Relaxed structures from a DFT study of O at the asymmetric 61.9° grain boundary (1 -5 5)/(-7 -1 1) (Σ17) in fluorite CoSi2

They can include metastable forms and reference structures, such as a clean host or a free molecule. Learned potentials proposed many of the starting structures, and made any amorphous part.

A form of the boundary (Co78O8Si156), relaxed in r2SCAN:
242
Lattice="7.5173 0 -0.0016 1.8793 13.4211 0.001 -3.6465 4.9528 29.9488" pbc="T T T"
Si 3.762 1.299 0.185
Si 7.522 1.295 0.178
Co 1.879 2.608 0.339
Co 5.644 2.619 0.348
Si 3.754 3.93 0.485
Si 7.521 3.945 0.54
Si 3.758 6.588 0.882
Si 7.526 6.583 0.907
Co 1.88 7.902 1.148
Co 5.643 7.894 1.182
Si 3.757 9.213 1.316
Si 7.521 9.222 1.342
Si 7.529 11.829 1.72
Si 3.763 11.87 1.664
Co 1.88 13.15 1.896
Co 5.649 13.141 1.894
Si 1.883 1.043 2.035
Si 5.641 1.031 1.992
Si 1.88 3.647 2.386
Si 5.653 3.69 2.369
Co 3.749 4.986 2.497
Co 7.54 5.024 2.602
Si 5.657 6.325 2.824
Si 1.869 6.362 2.823
Si 5.655 8.946 3.222
Si 1.884 8.96 3.197
Co 3.748 10.329 3.327
Co 7.53 10.261 3.447
Si 1.868 11.599 3.606
Si 5.668 11.611 3.611
Si 3.783 0.737 3.941
Si 0.009 0.729 3.955
Co 5.641 2.056 4.014
Co 1.899 2.024 4.12
Si 0.006 3.357 4.159
Si 3.76 3.407 4.183
Si 3.749 6.007 4.404
Si 7.529 6.048 4.64
Si 3.809 8.784 4.92
Co 5.591 7.359 4.985
Co 1.935 7.453 5.019
Si 7.49 8.683 5.173
Si 3.831 11.443 5.321
Si 7.492 11.319 5.471
Co 5.686 12.689 5.766
Si 7.533 14.051 5.797
Si 5.541 3.211 5.94
Co 1.9 12.53 5.872
Si 3.821 13.993 5.881
Si 1.99 3.22 6.049
Co 0.01 4.281 6.19
Co 3.769 4.635 6.172
O 4.3 9.958 6.204
Si 1.721 5.663 6.443
Si 5.828 5.636 6.468
Si 3.802 7.015 6.618
Si 5.916 9.822 6.969
Si 1.836 14.06 7.477
Co 1.87 7.553 7.718
Co 5.784 7.639 7.697
Si 2.155 11.333 7.675
Si 5.968 13.704 7.747
Co 5.735 1.978 7.753
O 1.837 9.714 7.946
Si 1.984 2.016 8.164
Si 3.917 3.803 8.255
Si 0.049 3.8 8.368
O 3.637 11.568 8.393
Co 5.746 11.505 8.483
Si 1.902 5.637 8.982
Si 5.735 5.747 8.951
Si 3.847 7.44 9.112
Si 0.038 7.431 9.172
O 1.351 11.835 9.169
Co 0.087 1.729 9.411
Co 3.85 1.808 9.377
Si 5.729 9.294 9.406
Si 1.911 9.071 9.537
Co 5.718 3.558 9.809
Si 7.406 11.203 9.924
Si 4.046 11.156 9.987
Co 3.839 5.335 10.103
Co 0.033 5.325 10.193
Si 5.708 13.063 10.285
Si 1.884 13.088 10.382
Co 3.802 9.066 10.698
Si 7.579 14.788 10.693
Si 3.851 14.867 10.717
Co 0.066 9.083 10.762
Si 0.154 3.25 11.166
Si 3.735 3.282 11.161
Si 1.949 5.104 11.508
Co 3.784 12.718 11.526
Si 5.679 5.199 11.553
Co 7.52 12.739 11.633
Si 0.055 6.992 11.82
Si 3.818 6.984 11.792
Si 1.941 8.809 12.148
Si 5.688 8.815 12.101
Co 5.694 3.038 12.325
Co 1.95 2.98 12.452
Si 0.045 10.619 12.513
Si 3.802 10.606 12.517
Si 1.915 12.466 12.898
Si 5.645 12.469 12.913
Co 1.948 6.723 13.105
Co 5.687 6.761 13.132
Si 3.807 14.271 13.29
Si 7.564 14.334 13.285
Si 0.032 2.737 13.691
Si 3.847 2.739 13.703
Co 1.935 10.365 13.813
Co 5.673 10.353 13.815
Si 1.942 4.615 14.07
Si 5.695 4.618 14.051
Si 0.06 6.458 14.427
Si 3.816 6.451 14.432
Co 1.914 14.04 14.591
Co 5.697 14.041 14.602
Si 1.939 8.277 14.799
Si 5.696 8.288 14.834
Si 0.047 10.089 15.114
Si 3.805 10.1 15.149
Co 0.047 4.336 15.345
Co 3.83 4.337 15.357
Si 1.928 11.926 15.515
Si 5.684 11.919 15.52
Si 0.048 13.759 15.896
Si 3.802 13.762 15.877
Co 0.07 8.024 16.132
Co 3.809 8.012 16.134
Si 1.897 15.638 16.244
Si 5.711 15.64 16.257
Si -1.821 4.043 16.663
Si 1.936 4.106 16.658
Co 0.057 11.616 16.816
Co 3.796 11.654 16.843
Si 0.099 5.908 17.035
Si 3.829 5.911 17.049
Si 1.942 7.771 17.43
Si 5.698 7.758 17.435
Co 3.794 15.397 17.495
Co 0.05 15.339 17.622
Si 0.056 9.562 17.846
Si 3.803 9.568 17.799
Si 5.689 11.385 18.128
Si 1.925 11.393 18.156
Co -1.776 5.638 18.314
Co 1.96 5.659 18.422
Si 0.065 13.178 18.394
Si 3.795 13.274 18.439
Si 2.009 15.095 18.787
Si 5.59 15.127 18.781
Si 1.893 3.51 19.231
Co 1.942 9.311 19.249
Co 5.678 9.294 19.185
Si -1.835 3.589 19.255
Si 3.86 5.289 19.566
Si 0.036 5.314 19.663
Co 1.905 13.042 19.844
Co 5.711 13.052 19.754
Si -1.662 7.174 20.024
Si 1.698 7.221 19.961
Co 0.025 14.819 20.139
Si 3.833 9.306 20.41
Si 0.014 9.083 20.542
Co 5.657 16.648 20.537
Co 1.894 16.569 20.57
O 4.393 6.543 20.778
Si 1.897 10.937 20.836
Si 5.705 10.946 20.776
Si 0.008 12.63 20.996
Si 3.841 12.74 20.966
Co -0.002 6.872 21.465
O 2.107 6.809 21.554
Si 5.695 14.577 21.579
Si 1.826 14.574 21.692
Si 3.76 16.361 21.783
O 3.906 8.663 22.002
Si -0.224 4.673 22.201
Co 3.874 10.824 22.229
Co 0.009 16.399 22.194
Si 3.589 7.044 22.272
Co -0.04 10.738 22.25
Si 3.908 4.317 22.471
Si -0.172 8.555 22.979
Si 1.942 11.362 23.329
Si -0.084 12.741 23.479
Si 4.023 12.714 23.504
O 1.443 8.419 23.743
Co 1.975 13.742 23.776
Co 5.734 14.096 23.757
Si 3.754 15.157 23.899
Si 0.203 15.166 24.008
Si 1.923 4.385 24.066
Co 3.844 5.847 24.076
Si -1.789 4.326 24.151
Co 0.058 5.688 24.182
Si -1.748 7.058 24.476
Si 1.913 6.934 24.626
Si -1.746 9.694 24.775
Co 3.809 10.924 24.928
Si 1.935 9.593 25.027
Co 0.152 11.018 24.963
Si -1.785 12.329 25.307
Si 1.995 12.37 25.543
Si 1.984 14.97 25.765
Si 5.738 15.02 25.788
Co 3.845 16.353 25.828
Co 0.102 16.321 25.934
Si 1.961 17.64 26.006
Si 5.735 17.648 25.993
Si 0.075 6.766 26.336
Si 3.876 6.778 26.341
Co -1.786 8.116 26.5
Co 1.996 8.048 26.62
Si 0.088 9.431 26.726
Si 3.86 9.417 26.751
Si 3.875 12.015 27.124
Si 0.087 12.052 27.123
Co -1.796 13.353 27.346
Co 1.995 13.391 27.451
Si 0.091 14.687 27.578
Si 3.864 14.73 27.562
Si 3.861 17.334 27.912
Si 0.103 17.346 27.955
Co 0.095 5.236 28.053
Co 3.864 5.227 28.051
Si -1.785 6.548 28.228
Si 1.981 6.507 28.283
Si -1.777 9.155 28.606
Si 1.987 9.164 28.631
Co 0.101 10.483 28.765
Co 3.864 10.475 28.799
Si -1.783 11.794 29.04
Si 1.985 11.789 29.065
Si -1.777 14.432 29.407
Si 1.99 14.447 29.463
Co 0.1 15.758 29.599
Co 3.865 15.769 29.608
Si -1.778 17.082 29.77
Si 1.981 17.078 29.762

A form of the boundary (Co78O8Si156), relaxed in r2SCAN:
242
Lattice="7.5173 0 -0.0005 1.8793 13.4211 -0.003 -3.8957 4.9157 29.954" pbc="T T T"
Si 3.766 1.3 0.184
Si 7.518 1.296 0.179
Co 1.877 2.614 0.314
Co 5.642 2.613 0.383
Si 3.755 3.929 0.487
Si 7.518 3.947 0.542
Si 3.76 6.585 0.881
Si 7.523 6.584 0.911
Co 1.882 7.897 1.146
Co 5.638 7.898 1.183
Si 3.752 9.225 1.306
Si 7.52 9.213 1.343
Si 7.527 11.832 1.727
Si 3.763 11.868 1.651
Co 1.879 13.149 1.894
Co 5.651 13.145 1.896
Si 1.881 1.032 1.982
Si 5.645 1.042 2.052
Si 1.886 3.667 2.359
Si 5.661 3.665 2.409
Co 3.765 4.985 2.499
Co 7.53 5.025 2.605
Si 5.655 6.331 2.825
Si 1.869 6.356 2.824
Si 5.639 8.945 3.224
Si 1.876 8.963 3.188
Co 3.735 10.339 3.326
Co 7.516 10.252 3.434
Si 1.847 11.597 3.607
Si 5.658 11.608 3.611
Si 3.794 0.732 3.947
Si 0.022 0.724 3.956
Co 1.919 2.029 4.022
Co 5.663 2.043 4.127
Si 0.04 3.355 4.162
Si 3.784 3.403 4.189
Si 3.748 6.008 4.407
Si 7.522 6.052 4.642
Si 3.79 8.782 4.911
Co 5.58 7.367 5.002
Co 1.925 7.452 5.005
Si 7.488 8.686 5.152
Si 3.811 11.452 5.333
Si 7.46 11.276 5.477
Co 5.673 12.675 5.761
Si 3.806 14.037 5.822
Co 1.86 12.515 5.866
Si 7.515 13.984 5.862
Si 2.013 3.193 5.954
Si 5.565 3.229 6.057
Co 0.052 4.288 6.185
Co 3.763 4.633 6.172
O 4.256 9.948 6.201
Si 1.733 5.661 6.424
Si 5.838 5.643 6.49
Si 3.763 7.012 6.623
Si 5.862 9.759 6.982
Si 1.955 14.044 7.478
Co 1.779 7.588 7.671
Si 2.042 11.305 7.664
Si 5.477 13.703 7.731
Co 1.831 1.935 7.754
Co 5.669 7.576 7.77
O 1.715 9.685 7.945
Si 5.562 2.025 8.165
Si 3.605 3.794 8.254
Si -0.002 3.789 8.355
O 3.516 11.491 8.397
Co 5.622 11.467 8.488
Si 5.626 5.587 8.989
Si 1.795 5.748 8.952
Si 3.752 7.413 9.125
O 1.211 11.834 9.13
Si -0.075 7.402 9.182
Co -0.067 1.716 9.409
Co 3.688 1.795 9.382
Si 5.617 9.269 9.428
Si 1.801 9.044 9.543
Co 1.812 3.534 9.813
Si 7.288 11.186 9.923
Si 3.931 11.117 9.992
Co 3.68 5.309 10.107
Co -0.014 5.298 10.195
Si 5.579 13.04 10.274
Si 1.736 13.074 10.369
Co 3.689 9.032 10.712
Si 3.699 14.764 10.674
Si 7.426 14.849 10.73
Co -0.046 9.061 10.767
Si -0.146 3.224 11.171
Si 3.78 3.257 11.17
Si 5.577 5.084 11.51
Co 3.642 12.672 11.526
Si 1.846 5.169 11.561
Co 7.392 12.737 11.62
Si -0.06 6.965 11.824
Si 3.707 6.955 11.8
Si 5.577 8.783 12.116
Si 1.822 8.791 12.153
Co 1.824 3.002 12.329
Co 5.571 2.974 12.458
Si -0.077 10.611 12.51
Si 3.682 10.572 12.526
Si 1.782 12.449 12.902
Si 5.517 12.445 12.908
Co 1.83 6.73 13.14
Co 5.575 6.701 13.104
Si 3.673 14.276 13.248
Si 7.432 14.281 13.321
Si -0.035 2.717 13.698
Si 3.661 2.713 13.706
Co 1.805 10.346 13.82
Co 5.559 10.331 13.818
Si 1.825 4.588 14.051
Si 5.586 4.595 14.084
Si -0.063 6.431 14.435
Si 3.707 6.424 14.437
Co 1.818 14.019 14.594
Co 5.525 14.017 14.595
Si 5.58 8.247 14.811
Si 1.812 8.27 14.825
Si -0.081 10.084 15.145
Si 3.687 10.06 15.131
Co -0.026 4.314 15.36
Co 3.681 4.311 15.361
Si 1.792 11.906 15.519
Si 5.561 11.899 15.52
Si -0.087 13.736 15.872
Si 3.674 13.742 15.904
Co -0.06 7.999 16.137
Co 3.694 7.984 16.136
Si 1.838 15.617 16.249
Si 5.534 15.613 16.257
Si -1.933 4.049 16.634
Si 1.825 4.054 16.707
Co 3.669 11.6 16.815
Co -0.076 11.63 16.851
Si -0.018 5.886 17.047
Si 3.717 5.882 17.054
Si 5.576 7.719 17.445
Si 1.817 7.758 17.43
Co -0.072 15.356 17.497
Co 3.674 15.328 17.626
Si -0.078 9.547 17.839
Si 3.677 9.539 17.803
Si 5.559 11.365 18.131
Si 1.792 11.375 18.155
Co -1.893 5.593 18.335
Co 1.857 5.658 18.429
Si -0.079 13.246 18.445
Si 3.653 13.162 18.395
Si 1.718 15.073 18.785
Si 5.645 15.106 18.784
Si -1.928 3.482 19.225
Co 1.81 9.298 19.244
Co 5.545 9.269 19.188
Si 1.8 3.566 19.281
Si 3.763 5.256 19.586
Si -0.08 5.291 19.682
Co 1.818 13.021 19.849
Co 5.512 13.032 19.76
Si -1.789 7.144 20.033
Si 1.568 7.214 19.963
Co 3.687 14.796 20.142
Si 3.698 9.286 20.412
Si -0.118 9.061 20.527
Co 5.566 16.614 20.546
Co 1.811 16.535 20.573
O 4.288 6.496 20.825
Si 1.747 10.917 20.83
Si 5.574 10.928 20.774
Si 3.704 12.582 21.003
Si -0.127 12.743 20.966
Co -0.123 6.863 21.467
O 1.983 6.839 21.558
Si 5.501 14.542 21.6
Si 1.894 14.537 21.702
Si -0.063 16.306 21.79
O 3.784 8.646 22.011
Si 0.022 4.628 22.224
Co -0.17 10.755 22.185
Co 3.668 16.395 22.201
Si 3.457 7.026 22.291
Co 3.72 10.742 22.284
Si 3.544 4.287 22.477
Si -0.363 8.572 22.973
Si 1.736 11.318 23.333
Si -0.339 12.687 23.465
Si 3.766 12.669 23.531
O 1.243 8.382 23.754
Co 1.735 13.697 23.783
Co 5.447 14.042 23.77
Si -0.066 15.101 23.898
Si 3.486 15.137 24.001
Si -2.016 4.346 24.093
Si 1.693 4.294 24.134
Co 3.639 5.815 24.089
Co -0.174 5.656 24.194
Si -1.962 7.055 24.478
Si 1.688 6.878 24.623
Si -1.989 9.645 24.803
Si 1.709 9.548 25.044
Co 3.574 10.878 24.951
Co -0.081 10.964 24.953
Si -2.023 12.279 25.314
Si 1.751 12.323 25.549
Si 1.715 14.927 25.767
Si 5.459 14.976 25.794
Co -0.164 16.287 25.829
Co 3.58 16.302 25.933
Si 1.705 17.598 26.008
Si 5.477 17.607 25.999
Si -0.159 6.723 26.345
Si 3.652 6.733 26.348
Co -2.017 8.078 26.521
Co 1.764 7.992 26.63
Si -0.14 9.385 26.731
Si 3.622 9.368 26.768
Si -0.156 11.999 27.13
Si 3.63 11.975 27.132
Co -2.031 13.306 27.351
Co 1.734 13.346 27.456
Si -0.163 14.665 27.546
Si 3.613 14.664 27.596
Si -0.146 17.288 27.903
Si 3.618 17.298 27.973
Co -0.152 5.185 28.059
Co 3.62 5.182 28.061
Si -2.028 6.498 28.228
Si 1.736 6.462 28.304
Si -2.021 9.117 28.612
Si 1.747 9.105 28.649
Co -0.139 10.432 28.772
Co 3.617 10.433 28.809
Si -2.025 11.747 29.045
Si 1.738 11.745 29.075
Si -2.019 14.384 29.413
Si 1.744 14.401 29.468
Co -0.143 15.717 29.572
Co 3.622 15.717 29.641
Si -2.019 17.034 29.776
Si 1.733 17.03 29.771

A form of the boundary (Co78O8Si156), relaxed in r2SCAN:
242
Lattice="7.5173 0 0.0037 1.8793 13.4211 0.0003 -3.6189 4.9762 29.9659" pbc="T T T"
Si 3.766 1.297 0.187
Si 7.52 1.295 0.181
Co 1.878 2.612 0.321
Co 5.643 2.61 0.383
Si 3.756 3.925 0.489
Si 7.519 3.944 0.546
Si 3.761 6.589 0.882
Si 7.524 6.585 0.916
Co 1.883 7.897 1.139
Co 5.637 7.898 1.178
Si 3.752 9.226 1.303
Si 7.519 9.213 1.337
Si 7.527 11.833 1.719
Si 3.762 11.869 1.65
Co 1.878 13.148 1.897
Co 5.652 13.14 1.9
Si 1.883 1.033 1.989
Si 5.644 1.041 2.054
Si 1.89 3.669 2.364
Si 5.664 3.661 2.411
Co 3.769 4.988 2.497
Co 7.53 5.021 2.608
Si 5.66 6.333 2.824
Si 1.87 6.355 2.816
Si 5.64 8.95 3.218
Si 1.875 8.965 3.179
Co 3.734 10.339 3.323
Co 7.515 10.253 3.419
Si 1.849 11.599 3.61
Si 5.647 11.604 3.615
Si 0.023 0.731 3.956
Si 3.793 0.722 3.958
Co 1.925 2.036 4.027
Co 5.657 2.037 4.126
Si 0.039 3.355 4.174
Si 3.794 3.409 4.186
Si 3.75 6.016 4.402
Si 7.536 6.054 4.642
Si 3.783 8.777 4.901
Co 5.591 7.377 4.996
Co 1.929 7.455 4.99
Si 7.492 8.692 5.172
Si 3.787 11.458 5.348
Si 7.463 11.27 5.438
Co 5.659 12.649 5.79
Si 3.811 14.045 5.815
Co 1.872 12.543 5.865
Si 7.502 13.986 5.873
Si 2.043 3.205 5.956
Si 5.6 3.235 6.047
Co 0.086 4.299 6.198
Co 3.801 4.644 6.169
O 4.191 9.95 6.206
Si 1.768 5.68 6.421
Si 5.874 5.655 6.494
Si 3.823 7.016 6.623
Si 5.771 9.846 6.984
Si 1.977 14.065 7.478
Co 1.867 7.61 7.668
Co 5.751 7.631 7.745
Si 1.684 11.342 7.672
Co 1.879 1.947 7.759
Si 5.399 13.687 7.761
O 1.957 9.716 7.951
Si 5.629 2.038 8.169
Si 3.685 3.801 8.247
Si 0.081 3.814 8.374
Co 5.733 11.527 8.521
O 7.777 11.624 8.468
Si 5.737 5.628 8.982
Si 1.901 5.781 8.958
Si 3.863 7.446 9.128
O 2.551 11.84 9.149
Si 0.026 7.444 9.166
Co 0.017 1.737 9.413
Co 3.774 1.812 9.386
Si 5.705 9.315 9.427
Si 1.942 9.075 9.544
Co 1.913 3.565 9.817
Si 4.017 11.217 9.894
Co 3.793 5.339 10.1
Si 7.376 11.164 10.052
Co 0.093 5.336 10.195
Si 5.7 13.076 10.312
Si 2.002 13.089 10.38
Co 3.823 9.073 10.715
Si 3.808 14.794 10.696
Si 7.541 14.878 10.726
Co 0.086 9.085 10.767
Si -0.032 3.258 11.169
Si 3.898 3.285 11.165
Si 5.691 5.113 11.51
Si 1.959 5.206 11.559
Co 3.877 12.74 11.634
Co 7.627 12.74 11.559
Si 0.064 6.996 11.825
Si 3.831 6.989 11.799
Si 5.704 8.816 12.122
Si 1.962 8.826 12.156
Co 1.943 3.042 12.332
Co 5.688 2.998 12.456
Si 3.844 10.618 12.495
Si 0.086 10.624 12.557
Si 1.976 12.481 12.917
Si 5.75 12.48 12.926
Co 5.697 6.731 13.108
Co 1.955 6.765 13.14
Si 3.839 14.337 13.292
Si 7.601 14.294 13.306
Si 0.087 2.746 13.698
Si 3.79 2.747 13.709
Co 1.967 10.377 13.825
Co 5.718 10.364 13.829
Si 1.95 4.623 14.058
Si 5.71 4.626 14.078
Si 0.065 6.463 14.435
Si 3.829 6.457 14.441
Co 1.975 14.054 14.608
Co 5.708 14.055 14.61
Si 1.952 8.3 14.835
Si 5.713 8.28 14.806
Si 3.84 10.096 15.133
Si 0.08 10.116 15.162
Co 0.084 4.341 15.358
Co 3.818 4.342 15.36
Si 1.964 11.939 15.527
Si 5.728 11.933 15.533
Si 0.082 13.77 15.89
Si 3.843 13.773 15.91
Co 0.074 8.032 16.138
Co 3.826 8.019 16.142
Si 2.002 15.649 16.259
Si 5.706 15.65 16.27
Si -1.809 4.102 16.662
Si 1.953 4.059 16.676
Co 3.837 11.631 16.828
Co 0.096 11.665 16.86
Si 0.043 5.916 17.041
Si 3.816 5.915 17.051
Si 5.707 7.772 17.411
Si 1.949 7.777 17.473
Co 0.105 15.398 17.512
Co 3.85 15.354 17.636
Si 0.088 9.58 17.846
Si 3.83 9.57 17.812
Si 5.729 11.4 18.143
Si 1.962 11.407 18.169
Co 1.915 5.656 18.334
Co -1.835 5.656 18.409
Si 3.833 13.19 18.409
Si 0.102 13.283 18.458
Si 1.894 15.11 18.803
Si 5.825 15.138 18.799
Si -1.749 3.518 19.242
Co 5.706 9.311 19.201
Si 1.985 3.602 19.272
Co 1.969 9.323 19.253
Si 3.79 5.307 19.588
Si 0.093 5.32 19.656
Co 5.7 13.059 19.773
Si -1.584 7.232 19.916
Co 1.999 13.057 19.868
Si 1.776 7.179 20.074
Co 3.879 14.831 20.15
Si 3.85 9.321 20.424
Si 0.087 9.081 20.541
Co 2.019 16.584 20.582
Co 5.775 16.659 20.555
O 3.242 6.556 20.818
Si 1.93 10.95 20.84
Si 5.767 10.952 20.802
Si 3.891 12.615 21.01
Si 0.055 12.768 20.986
Co 0.06 6.869 21.447
O -1.985 6.772 21.5
Si 5.712 14.582 21.594
Si 2.107 14.594 21.721
Si 0.163 16.358 21.799
O 3.835 8.679 22.017
Si 0.393 4.709 22.207
Co 0.041 10.765 22.223
Co 3.914 16.449 22.209
Si 4.109 7.054 22.296
Co 3.925 10.786 22.3
Si 3.815 4.331 22.49
Si 0.022 8.55 22.984
Si 1.969 11.38 23.345
Si -0.081 12.741 23.474
Si 4.024 12.716 23.547
O 1.602 8.446 23.762
Co 1.991 13.752 23.799
Co 5.707 14.097 23.77
Si 0.193 15.161 23.921
Si 3.75 15.191 24.012
Si -1.71 4.41 24.094
Co 3.921 5.853 24.103
Si 1.982 4.351 24.153
Co 0.134 5.747 24.177
Si -1.67 7.126 24.53
Si 2.006 6.938 24.619
Si -1.7 9.704 24.796
Co 3.864 10.941 24.978
Co 0.202 11.019 24.972
Si 2.009 9.619 25.067
Si -1.743 12.342 25.326
Si 2.042 12.38 25.566
Si 1.998 14.987 25.782
Si 5.753 15.041 25.794
Co 0.135 16.359 25.842
Co 3.867 16.36 25.941
Si 1.999 17.674 26.01
Si 5.769 17.665 26.012
Si 0.145 6.792 26.352
Si 3.944 6.797 26.358
Co -1.723 8.142 26.548
Co 2.058 8.057 26.645
Si 0.153 9.446 26.75
Si 3.917 9.431 26.789
Si 0.133 12.063 27.143
Si 3.922 12.041 27.152
Co -1.738 13.375 27.36
Co 2.024 13.408 27.471
Si 0.129 14.734 27.557
Si 3.903 14.727 27.604
Si 0.148 17.355 27.914
Si 3.909 17.363 27.979
Co 3.914 5.247 28.071
Co 0.141 5.255 28.068
Si -1.734 6.563 28.249
Si 2.031 6.527 28.318
Si -1.727 9.183 28.631
Si 2.04 9.17 28.665
Co 0.155 10.498 28.79
Co 3.91 10.499 28.829
Si -1.731 11.811 29.052
Si 2.032 11.807 29.086
Si -1.726 14.452 29.422
Si 2.037 14.471 29.479
Co 0.149 15.786 29.584
Co 3.915 15.784 29.647
Si -1.727 17.101 29.787
Si 2.027 17.099 29.781
